Hexagonal SrPdAg4 from first principles

The starting structure is a guess, made by putting other elements into another crystal's structure, and relaxing or resizing it with learned potentials.

The geometry is from r2SCAN (our DFT code, 500 eV cutoff) under symmetry constraints. Values from the hybrid HSE06 (our DFT code) follow a separate relaxation.

Computing times, on virtual CPUs of a shared AMD EPYC server
Method | k-points | One run
r2SCAN (our DFT code) | 8×8×9 | 72 s on 1 CPU
SCAN+rVV10 (VASP) | 8×8×9 | not given
r2SCAN+SOC (our DFT code) | 8×8×9 | 70 s on 2 CPUs
HSE06 (our DFT code) | 7×7×7 | 52 s on 6 CPUs
HISS+SOC (our DFT code) | 7×7×7 | 3.6 min on 16 CPUs
One run is the wall time to compute the 6-atom cell from scratch, at fixed geometry with those k-points, plus any analysis of its bands, orbitals and charges, which differs between methods.

The plasma energy is the unscreened one, from the bands' slopes on the Fermi surface, which was sampled on a fine grid of its own, and not on the k-mesh. It is not the plasmon's energy, which is shifted by transitions between bands. Among metals that have been measured, Drude fits to optical data mostly come within 10% of such values for simple and noble metals. They are up to about 40% lower for transition metals and their compounds, and lower still for strongly correlated ones. The mean over directions is a root mean square. The resistivity is only the part that phonons cause in a perfect, ordered crystal, by the Boltzmann equation with harmonic phonons and no thermal expansion. In tests, half of 74 compounds measured 1.1 to 2 times r2SCAN's value, or 1.2 to 2.1 times PBEsol's, in part from their defects. A quarter measured more, carbides often several times as much, and a few about a third less than was computed. The mean over directions is the inverse of the mean conductivity, and is near a polycrystal's value. HSE06 tends to make a metal's bands too wide and its moments too large, so a GGA is often nearer to measurement.

The crystal is hexagonal (P-6m2). Its primitive cell in extended XYZ format, in Å:
6
Lattice="5.6125 0 0 -2.8062 4.8605 0 0 0 4.58" pbc="T T T"
Sr 0 0 0
Pd 0 3.24 0
Ag 2.806 1.62 0
Ag 1.395 2.435 2.29
Ag -1.395 2.435 2.29
Ag 0 4.852 2.29

Method | Formation energy (eV/atom) | Volume per atom (Å³) | Resistivity from phonons at 300 K (mean over directions), in μΩ cm | Drude plasma energy (mean over directions), in eV
r2SCAN | −0.278 | 20.82 | 6.9 | 5.56
HSE06 | −0.298 | 21.38 | n/a | n/a

It has no band gap in r2SCAN. It has none in HSE06 or HISS+SOC either.

At 0 K, r2SCAN finds no imaginary vibration in a supercell of 72 atoms.